Relaxed structures from a DFT study of interstitial Mg at the threading edge (a-type) dislocation in GaN (P63mc)

They can include metastable forms and reference structures, such as a clean host or a free molecule. Learned potentials proposed many of the starting structures, and made any amorphous part.

The defect in the dipole's cell (Ga340MgN340, charge +2), relaxed in r2SCAN:
681
Lattice="27.1075 0 -0.0001 1.6682 27.6389 -0.0003 0 0 10.3674" pbc="T T T"
Ga 16.164 0.24 0.008
Ga 19.533 0.199 -0.001
Ga 12.743 0.456 0.01
Ga 5.977 0.726 -0.001
Ga 9.337 0.665 0.005
Ga 14.536 3.018 0.001
Ga 11.13 3.233 0.001
Ga 14.916 8.493 0.002
Ga 11.888 8.688 0
Ga 19.6 11.146 0
Ga 16.539 11.224 0.005
Ga 13.538 11.425 0.002
Ga 18.071 13.933 0.011
Ga 15.084 14.159 0.008
Ga 12.122 14.427 0.004
Ga 19.574 16.578 0.022
Ga 16.619 16.87 0.021
Ga 13.658 17.156 0.017
Ga 10.64 17.335 0.007
Ga 18.214 19.546 0.022
Ga 15.283 19.885 0.042
Ga 12.242 20.066 0.018
Ga 9.145 20.16 0.005
Ga 17.344 22.513 0.033
Ga 14.065 22.749 0.011
Ga 7.613 22.92 0
Ga 10.835 22.876 0.008
Ga 19.494 25.077 0.025
Ga 16.004 25.322 0.03
Ga 23.063 25.294 0
Ga 12.612 25.53 0.014
Ga 9.29 25.634 0.004
Ga 21.075 19.025 0.05
Mg 20.162 21.289 1.345
N 20.994 19.505 1.826
N 21.744 22.458 1.813
N 22.806 5.655 1.949
N 26.1 5.77 1.948
N 18.019 8.404 1.947
N 21.152 8.392 1.942
N 14.917 8.51 1.948
N 24.288 8.47 1.938
N 27.391 8.63 1.933
N 11.888 8.711 1.941
N 3.293 8.851 1.921
N 9.053 9.111 1.897
N 6.109 9.222 1.877
N 19.602 11.17 1.939
N 22.666 11.21 1.933
N 16.553 11.253 1.945
N 25.704 11.364 1.93
N 13.556 11.453 1.943
N 1.593 11.583 1.925
N 10.628 11.754 1.927
N 4.534 11.855 1.911
N 7.599 11.925 1.914
N 18.093 13.983 1.942
N 21.118 13.95 1.928
N 24.125 14.098 1.925
N 15.112 14.192 1.948
N 27.11 14.327 1.924
N 2.989 14.548 1.923
N 12.152 14.457 1.942
N 9.126 14.628 1.932
N 6.046 14.656 1.925
N 19.593 16.694 1.939
N 22.569 16.816 1.918
N 25.531 17.071 1.919
N 1.431 17.268 1.926
N 4.491 17.391 1.931
N 7.58 17.421 1.937
N 10.658 17.354 1.946
N 23.878 19.806 1.917
N 26.906 19.979 1.924
N 2.891 20.108 1.933
N 6.018 20.174 1.941
N 9.147 20.166 1.95
N 24.982 22.604 1.933
N 28.241 22.76 1.939
N 4.379 22.871 1.946
N 26.41 25.342 1.947
N 2.656 25.493 1.95
N 19.53 0.149 1.967
N 16.175 0.194 1.978
N 22.933 0.275 1.956
N 12.752 0.416 1.976
N 26.321 0.422 1.952
N 2.599 0.581 1.957
N 9.342 0.64 1.974
N 5.979 0.702 1.968
N 17.873 2.891 1.962
N 21.188 2.896 1.956
N 14.542 2.984 1.968
N 24.543 3.005 1.952
N 0.809 3.149 1.953
N 11.136 3.197 1.971
N 4.221 3.325 1.961
N 7.677 3.447 1.979
N 19.544 5.618 1.953
N 16.287 5.663 1.958
N 12.992 5.795 1.964
N 2.323 5.935 1.951
N 9.593 6.067 1.974
N 5.747 6.208 1.964
N 16.646 16.907 1.955
N 13.686 17.185 1.958
N 18.215 19.615 1.962
N 15.293 19.908 1.986
N 12.247 20.08 1.961
N 17.247 22.538 1.989
N 14.017 22.758 1.968
N 7.608 22.911 1.953
N 10.823 22.871 1.962
N 19.506 24.994 1.995
N 23.012 25.187 1.959
N 16.009 25.283 1.995
N 12.614 25.507 1.977
N 5.984 25.605 1.957
N 9.29 25.614 1.966
Ga 23.413 21.601 2.537
Ga 19.529 2.018 2.589
Ga 16.192 2.064 2.595
Ga 22.894 2.118 2.585
Ga 12.796 2.267 2.6
Ga 26.265 2.256 2.585
Ga 2.551 2.421 2.588
Ga 9.366 2.498 2.601
Ga 5.964 2.563 2.595
Ga 17.904 4.741 2.59
Ga 21.183 4.745 2.586
Ga 14.609 4.833 2.593
Ga 24.483 4.842 2.583
Ga 0.702 4.981 2.583
Ga 11.239 5.037 2.599
Ga 4.102 5.164 2.588
Ga 7.713 5.307 2.634
Ga 16.43 7.503 2.594
Ga 19.581 7.459 2.59
Ga 22.745 7.495 2.585
Ga 13.32 7.625 2.596
Ga 25.898 7.602 2.583
Ga 1.888 7.75 2.583
Ga 10.29 7.839 2.597
Ga 4.875 7.955 2.583
Ga 18.053 10.234 2.594
Ga 21.146 10.222 2.589
Ga 14.99 10.344 2.597
Ga 24.233 10.303 2.584
Ga 27.279 10.465 2.58
Ga 11.987 10.552 2.592
Ga 3.162 10.681 2.577
Ga 9.068 10.912 2.588
Ga 6.079 10.997 2.579
Ga 19.598 12.984 2.594
Ga 22.665 13.028 2.584
Ga 16.542 13.072 2.6
Ga 25.69 13.194 2.578
Ga 13.547 13.286 2.596
Ga 1.569 13.418 2.575
Ga 10.589 13.568 2.592
Ga 4.544 13.656 2.581
Ga 7.577 13.72 2.586
Ga 21.122 15.747 2.588
Ga 18.062 15.778 2.61
Ga 24.135 15.919 2.574
Ga 15.075 16.011 2.609
Ga 27.103 16.161 2.573
Ga 12.115 16.28 2.601
Ga 2.996 16.366 2.579
Ga 9.098 16.441 2.593
Ga 6.041 16.469 2.585
Ga 19.608 18.472 2.617
Ga 22.524 18.64 2.562
Ga 16.627 18.69 2.637
Ga 25.465 18.905 2.569
Ga 13.695 19.012 2.619
Ga 1.387 19.095 2.576
Ga 4.472 19.215 2.582
Ga 7.577 19.244 2.59
Ga 10.664 19.178 2.601
Ga 15.464 21.74 2.636
Ga 26.674 21.797 2.568
Ga 2.791 21.934 2.577
Ga 12.367 21.907 2.609
Ga 6.002 22.003 2.585
Ga 9.196 21.996 2.595
Ga 21.339 24.231 2.566
Ga 17.651 24.349 2.644
Ga 24.777 24.433 2.57
Ga 14.235 24.585 2.615
Ga 28.134 24.587 2.577
Ga 4.346 24.704 2.583
Ga 7.633 24.748 2.591
Ga 10.915 24.706 2.6
Ga 19.517 26.917 2.598
Ga 22.938 27.033 2.585
Ga 16.076 27.137 2.606
Ga 26.338 27.175 2.582
Ga 2.612 27.327 2.584
Ga 5.977 27.449 2.588
Ga 12.663 27.353 2.602
Ga 9.31 27.462 2.595
Ga 7.546 8.414 2.713
Ga 18.1 21.204 2.96
N 22.89 2.14 4.544
N 26.26 2.283 4.544
N 17.907 4.751 4.548
N 21.182 4.758 4.543
N 24.477 4.86 4.539
N 0.691 5.001 4.54
N 16.437 7.5 4.539
N 19.582 7.46 4.537
N 22.741 7.497 4.531
N 13.335 7.615 4.536
N 25.885 7.6 4.526
N 1.862 7.738 4.519
N 10.315 7.814 4.526
N 4.832 7.926 4.508
N 7.532 8.124 4.514
N 18.049 10.229 4.535
N 21.145 10.218 4.529
N 14.983 10.33 4.536
N 24.235 10.294 4.524
N 27.281 10.448 4.52
N 11.976 10.532 4.532
N 3.165 10.664 4.514
N 9.049 10.864 4.508
N 6.088 10.96 4.493
N 19.592 12.979 4.53
N 22.67 13.018 4.52
N 16.528 13.062 4.537
N 25.702 13.176 4.516
N 13.531 13.27 4.537
N 1.581 13.399 4.516
N 10.572 13.543 4.525
N 4.556 13.636 4.511
N 7.574 13.699 4.513
N 21.121 15.734 4.515
N 18.045 15.774 4.536
N 24.148 15.897 4.507
N 15.071 16.005 4.547
N 27.11 16.145 4.515
N 12.108 16.264 4.54
N 3.005 16.351 4.518
N 9.094 16.427 4.53
N 6.045 16.456 4.522
N 19.585 18.449 4.523
N 22.532 18.595 4.481
N 25.449 18.891 4.51
N 1.382 19.085 4.521
N 4.472 19.208 4.528
N 7.581 19.238 4.535
N 10.675 19.17 4.545
N 23.387 21.595 4.504
N 26.654 21.796 4.527
N 2.783 21.939 4.534
N 6.005 22.008 4.541
N 21.317 24.232 4.534
N 24.759 24.447 4.537
N 28.123 24.605 4.539
N 4.345 24.72 4.544
N 22.929 27.054 4.548
N 26.33 27.2 4.543
N 2.609 27.353 4.546
N 19.53 2.031 4.553
N 16.191 2.079 4.561
N 12.796 2.291 4.564
N 2.549 2.449 4.551
N 9.367 2.517 4.569
N 5.967 2.581 4.564
N 14.615 4.848 4.553
N 11.242 5.061 4.561
N 4.095 5.188 4.551
N 7.702 5.316 4.589
N 16.678 18.719 4.568
N 13.721 19.004 4.56
N 15.619 21.732 4.597
N 12.415 21.906 4.566
N 9.213 21.998 4.551
N 17.674 24.342 4.612
N 14.257 24.581 4.58
N 10.928 24.715 4.563
N 7.639 24.76 4.552
N 19.515 26.922 4.571
N 16.08 27.154 4.573
N 12.669 27.369 4.569
N 5.98 27.47 4.553
N 9.314 27.478 4.561
N 18.695 21.325 4.664
Ga 16.165 0.236 5.192
Ga 19.533 0.19 5.183
Ga 22.943 0.316 5.178
Ga 12.742 0.457 5.195
Ga 26.327 0.46 5.176
Ga 2.602 0.615 5.179
Ga 5.977 0.726 5.183
Ga 9.336 0.665 5.19
Ga 17.873 2.917 5.182
Ga 21.194 2.926 5.177
Ga 14.537 3.017 5.185
Ga 24.547 3.037 5.174
Ga 0.809 3.182 5.174
Ga 11.13 3.233 5.185
Ga 4.22 3.363 5.175
Ga 7.673 3.46 5.182
Ga 19.548 5.63 5.177
Ga 16.29 5.673 5.179
Ga 22.808 5.669 5.172
Ga 12.994 5.808 5.177
Ga 26.097 5.784 5.168
Ga 2.318 5.948 5.162
Ga 9.586 6.086 5.171
Ga 5.758 6.252 5.158
Ga 18.02 8.396 5.182
Ga 21.155 8.386 5.177
Ga 14.918 8.495 5.185
Ga 24.289 8.462 5.173
Ga 27.386 8.614 5.17
Ga 11.889 8.689 5.184
Ga 3.281 8.829 5.168
Ga 9.01 9.052 5.165
Ga 6.124 9.17 5.151
Ga 16.541 11.23 5.188
Ga 19.601 11.151 5.184
Ga 22.674 11.19 5.176
Ga 25.716 11.34 5.17
Ga 13.539 11.426 5.186
Ga 1.603 11.559 5.168
Ga 10.6 11.72 5.178
Ga 4.548 11.826 5.167
Ga 7.591 11.898 5.171
Ga 21.126 13.917 5.182
Ga 18.079 13.95 5.194
Ga 24.147 14.063 5.17
Ga 15.087 14.162 5.194
Ga 27.13 14.3 5.167
Ga 12.123 14.427 5.188
Ga 3.006 14.524 5.17
Ga 6.048 14.638 5.174
Ga 9.109 14.606 5.18
Ga 19.592 16.632 5.193
Ga 22.599 16.75 5.168
Ga 16.625 16.882 5.211
Ga 25.553 17.044 5.167
Ga 1.447 17.247 5.17
Ga 13.661 17.156 5.202
Ga 10.641 17.335 5.191
Ga 4.497 17.376 5.175
Ga 7.575 17.408 5.181
Ga 23.879 19.779 5.163
Ga 15.294 19.887 5.222
Ga 26.906 19.963 5.168
Ga 2.892 20.101 5.173
Ga 12.244 20.066 5.203
Ga 6.018 20.17 5.18
Ga 9.144 20.16 5.189
Ga 25 22.624 5.166
Ga 14.058 22.751 5.215
Ga 28.244 22.774 5.17
Ga 4.38 22.882 5.176
Ga 7.61 22.92 5.184
Ga 10.832 22.877 5.196
Ga 19.497 25.058 5.206
Ga 23.038 25.239 5.179
Ga 16.001 25.324 5.213
Ga 26.419 25.376 5.174
Ga 2.66 25.521 5.176
Ga 12.61 25.531 5.199
Ga 5.986 25.626 5.181
Ga 9.288 25.634 5.189
Ga 18.237 19.574 5.285
Ga 17.351 22.538 5.301
Ga 21.893 22.567 5.304
Ga 21.034 19.247 5.366
N 22.938 0.282 7.138
N 26.322 0.422 7.136
N 2.6 0.581 7.141
N 17.872 2.892 7.145
N 21.189 2.899 7.14
N 24.545 3.007 7.135
N 0.81 3.149 7.136
N 4.221 3.325 7.145
N 19.544 5.618 7.136
N 16.286 5.663 7.142
N 22.807 5.655 7.133
N 12.992 5.795 7.148
N 26.101 5.77 7.131
N 2.324 5.935 7.135
N 5.747 6.208 7.147
N 18.019 8.403 7.13
N 21.153 8.391 7.126
N 14.917 8.509 7.131
N 24.289 8.469 7.121
N 27.392 8.629 7.116
N 11.888 8.711 7.125
N 3.294 8.851 7.104
N 9.053 9.111 7.081
N 6.11 9.222 7.061
N 19.602 11.167 7.123
N 22.667 11.205 7.116
N 16.552 11.25 7.127
N 25.707 11.359 7.112
N 13.556 11.453 7.127
N 1.595 11.583 7.108
N 10.628 11.754 7.11
N 4.535 11.855 7.095
N 7.599 11.925 7.097
N 21.121 13.94 7.113
N 18.09 13.975 7.124
N 24.132 14.087 7.105
N 15.111 14.193 7.132
N 27.113 14.325 7.109
N 2.991 14.547 7.106
N 12.151 14.458 7.126
N 9.126 14.628 7.116
N 6.046 14.656 7.109
N 19.596 16.662 7.108
N 22.585 16.787 7.093
N 16.648 16.913 7.145
N 25.538 17.069 7.107
N 13.687 17.186 7.142
N 1.436 17.267 7.109
N 4.493 17.391 7.114
N 7.582 17.421 7.121
N 10.659 17.355 7.13
N 23.897 19.799 7.089
N 26.915 19.978 7.106
N 2.895 20.108 7.116
N 12.253 20.079 7.144
N 6.021 20.174 7.124
N 9.151 20.166 7.133
N 21.768 22.46 7.135
N 24.995 22.601 7.114
N 28.248 22.76 7.121
N 4.383 22.871 7.129
N 7.615 22.91 7.138
N 10.842 22.866 7.149
N 23.023 25.204 7.136
N 26.411 25.342 7.133
N 2.658 25.493 7.134
N 5.986 25.604 7.141
N 16.176 0.195 7.162
N 19.533 0.156 7.151
N 12.757 0.412 7.161
N 9.345 0.636 7.158
N 5.981 0.701 7.152
N 14.542 2.984 7.151
N 11.138 3.196 7.155
N 7.678 3.445 7.163
N 9.594 6.066 7.157
N 21.015 19.513 7.163
N 18.219 19.591 7.2
N 15.3 19.906 7.161
N 14.079 22.734 7.169
N 19.517 25.012 7.179
N 16.026 25.27 7.179
N 12.625 25.498 7.162
N 9.295 25.611 7.15
N 17.371 22.497 7.252
Ga 24.145 15.905 7.749
Ga 22.552 18.611 7.727
Ga 23.409 21.592 7.705
Ga 26.678 21.798 7.741
Ga 21.349 24.229 7.739
Ga 24.772 24.429 7.744
Ga 19.529 2.021 7.772
Ga 16.192 2.064 7.778
Ga 22.896 2.122 7.767
Ga 12.797 2.264 7.783
Ga 26.266 2.257 7.768
Ga 2.552 2.421 7.772
Ga 9.368 2.496 7.784
Ga 5.965 2.562 7.779
Ga 17.904 4.741 7.773
Ga 21.183 4.746 7.769
Ga 14.609 4.833 7.777
Ga 24.484 4.843 7.766
Ga 0.703 4.98 7.766
Ga 11.239 5.036 7.783
Ga 4.103 5.163 7.772
Ga 7.714 5.305 7.817
Ga 16.43 7.502 7.777
Ga 19.58 7.458 7.773
Ga 22.745 7.494 7.769
Ga 13.32 7.624 7.78
Ga 25.899 7.602 7.767
Ga 1.889 7.749 7.766
Ga 10.29 7.838 7.781
Ga 4.875 7.955 7.767
Ga 18.052 10.233 7.777
Ga 21.147 10.22 7.771
Ga 14.989 10.343 7.78
Ga 24.235 10.3 7.767
Ga 27.281 10.463 7.764
Ga 11.987 10.552 7.775
Ga 3.163 10.681 7.76
Ga 9.068 10.912 7.771
Ga 6.079 10.996 7.763
Ga 19.598 12.981 7.775
Ga 22.669 13.023 7.765
Ga 16.54 13.069 7.782
Ga 25.695 13.188 7.76
Ga 13.547 13.287 7.779
Ga 1.571 13.416 7.759
Ga 10.589 13.568 7.776
Ga 4.545 13.656 7.764
Ga 7.578 13.72 7.77
Ga 21.128 15.739 7.764
Ga 18.059 15.773 7.785
Ga 15.078 16.016 7.79
Ga 27.109 16.16 7.757
Ga 12.117 16.281 7.784
Ga 2.999 16.366 7.763
Ga 9.1 16.442 7.776
Ga 6.043 16.469 7.769
Ga 19.62 18.439 7.774
Ga 16.642 18.714 7.82
Ga 25.473 18.906 7.751
Ga 13.707 19.017 7.798
Ga 1.393 19.095 7.758
Ga 4.476 19.215 7.765
Ga 7.58 19.245 7.773
Ga 10.669 19.18 7.784
Ga 15.587 21.715 7.819
Ga 2.795 21.934 7.759
Ga 12.403 21.904 7.789
Ga 6.006 22.003 7.768
Ga 9.207 21.995 7.778
Ga 17.685 24.345 7.824
Ga 14.252 24.57 7.796
Ga 28.135 24.587 7.759
Ga 4.347 24.704 7.766
Ga 7.636 24.747 7.774
Ga 10.922 24.703 7.784
Ga 19.522 26.919 7.777
Ga 22.943 27.039 7.758
Ga 16.083 27.128 7.788
Ga 26.338 27.176 7.763
Ga 2.613 27.327 7.767
Ga 12.668 27.347 7.785
Ga 5.978 27.449 7.772
Ga 9.313 27.46 7.779
Ga 7.546 8.414 7.897
Ga 18.633 21.26 7.991
N 22.633 18.52 9.649
N 19.529 2.038 9.737
N 16.19 2.082 9.745
N 22.894 2.151 9.728
N 12.797 2.29 9.747
N 26.262 2.285 9.727
N 2.55 2.45 9.734
N 5.967 2.581 9.748
N 14.614 4.849 9.737
N 17.906 4.753 9.732
N 21.183 4.761 9.727
N 24.479 4.863 9.722
N 0.692 5.001 9.723
N 11.242 5.06 9.745
N 4.096 5.188 9.735
N 16.436 7.5 9.723
N 19.581 7.46 9.72
N 22.741 7.497 9.715
N 13.334 7.614 9.72
N 25.887 7.6 9.709
N 1.863 7.737 9.703
N 10.315 7.814 9.71
N 4.832 7.926 9.692
N 7.532 8.123 9.698
N 18.048 10.226 9.719
N 21.145 10.216 9.713
N 14.981 10.327 9.72
N 24.237 10.291 9.707
N 27.285 10.445 9.703
N 11.975 10.531 9.715
N 3.166 10.663 9.697
N 9.049 10.864 9.692
N 6.089 10.959 9.677
N 19.591 12.973 9.713
N 22.675 13.011 9.703
N 16.521 13.053 9.719
N 25.712 13.165 9.699
N 13.528 13.268 9.72
N 1.585 13.398 9.7
N 10.571 13.543 9.709
N 4.557 13.635 9.694
N 7.574 13.699 9.697
N 18.03 15.749 9.717
N 21.125 15.723 9.702
N 24.177 15.867 9.687
N 15.064 16.002 9.729
N 27.12 16.142 9.699
N 12.106 16.264 9.724
N 3.009 16.35 9.701
N 9.094 16.427 9.713
N 6.047 16.456 9.705
N 19.539 18.374 9.687
N 25.47 18.89 9.696
N 13.717 19.004 9.743
N 1.393 19.083 9.704
N 4.477 19.208 9.711
N 7.583 19.238 9.719
N 10.674 19.17 9.729
N 23.477 21.582 9.678
N 26.685 21.796 9.707
N 2.793 21.939 9.717
N 12.421 21.904 9.746
N 6.009 22.008 9.724
N 9.216 21.998 9.733
N 21.349 24.31 9.709
N 24.763 24.449 9.722
N 28.128 24.607 9.722
N 4.347 24.721 9.728
N 10.931 24.715 9.746
N 7.641 24.76 9.735
N 22.94 27.086 9.727
N 26.333 27.206 9.726
N 2.611 27.355 9.729
N 5.981 27.47 9.737
N 9.315 27.478 9.744
N 9.367 2.516 9.753
N 7.703 5.316 9.772
N 16.652 18.712 9.752
N 15.636 21.716 9.777
N 17.688 24.338 9.794
N 14.264 24.58 9.763
N 19.515 26.931 9.755
N 16.083 27.151 9.756
N 12.67 27.368 9.751
N 18.853 21.329 9.901
Ga 2.319 5.948 10.345
Ga 5.758 6.252 10.342
Ga 9.01 9.052 10.349
Ga 6.125 9.169 10.334
Ga 25.564 17.041 10.347
Ga 25.056 22.627 10.348
Ga 22.094 22.695 10.339
Ga 22.952 0.332 10.362
Ga 26.33 0.462 10.36
Ga 2.603 0.616 10.362
Ga 17.872 2.92 10.365
Ga 21.194 2.93 10.36
Ga 24.55 3.042 10.358
Ga 0.811 3.183 10.357
Ga 4.221 3.364 10.359
Ga 7.673 3.46 10.366
Ga 19.548 5.63 10.361
Ga 16.29 5.673 10.363
Ga 22.809 5.67 10.356
Ga 12.994 5.807 10.361
Ga 26.098 5.784 10.352
Ga 9.586 6.086 10.354
Ga 18.02 8.394 10.366
Ga 21.155 8.385 10.361
Ga 24.29 8.46 10.356
Ga 27.388 8.612 10.355
Ga 3.281 8.829 10.352
Ga 22.676 11.184 10.36
Ga 25.721 11.333 10.355
Ga 1.604 11.558 10.351
Ga 10.599 11.72 10.361
Ga 4.549 11.826 10.35
Ga 7.591 11.898 10.354
Ga 21.128 13.903 10.364
Ga 24.159 14.044 10.356
Ga 27.134 14.297 10.35
Ga 3.008 14.523 10.354
Ga 6.049 14.637 10.357
Ga 9.109 14.606 10.364
Ga 22.634 16.69 10.362
Ga 1.453 17.246 10.354
Ga 4.5 17.376 10.359
Ga 7.576 17.408 10.365
Ga 23.903 19.769 10.358
Ga 26.923 19.963 10.352
Ga 2.899 20.102 10.357
Ga 6.021 20.171 10.363
Ga 28.26 22.776 10.354
Ga 4.386 22.883 10.36
Ga 26.426 25.383 10.356
Ga 2.664 25.523 10.359
Ga 5.987 25.627 10.364
